Relaxed crystal structures

SnSbTe3 (P21/m), relaxed in r2SCAN:
{"group": "P2_1/m", "cell": {"a": 7.347, "b": 4.274, "c": 10.688, "beta": 90.34}, "sites": [["Sn", "2e", 0.0845, 0.25, 0.1838], ["Sb", "2e", 0.412, 0.25, 0.8095], ["Te", "2e", 0.0769, 0.25, 0.6554], ["Te", "2e", 0.4202, 0.25, 0.3467], ["Te", "2e", 0.748, 0.25, 1.0002]]}

Sb2Te3 (R-3m), relaxed in r2SCAN:
{"group": "R-3m", "cell": {"a": 4.306, "c": 31.956}, "sites": [["Sb", "6c", 0, 0, 0.3956], ["Te", "3a", 0, 0, 0], ["Te", "6c", 0, 0, 0.7818]]}

NaBeSb (P63/mmc), relaxed in r2SCAN:
{"group": "P6_3/mmc", "cell": {"a": 4.153, "c": 9.283}, "sites": [["Na", "2a", 0, 0, 0], ["Be", "2c", "1/3", "2/3", 0.25], ["Sb", "2d", "1/3", "2/3", 0.75]]}
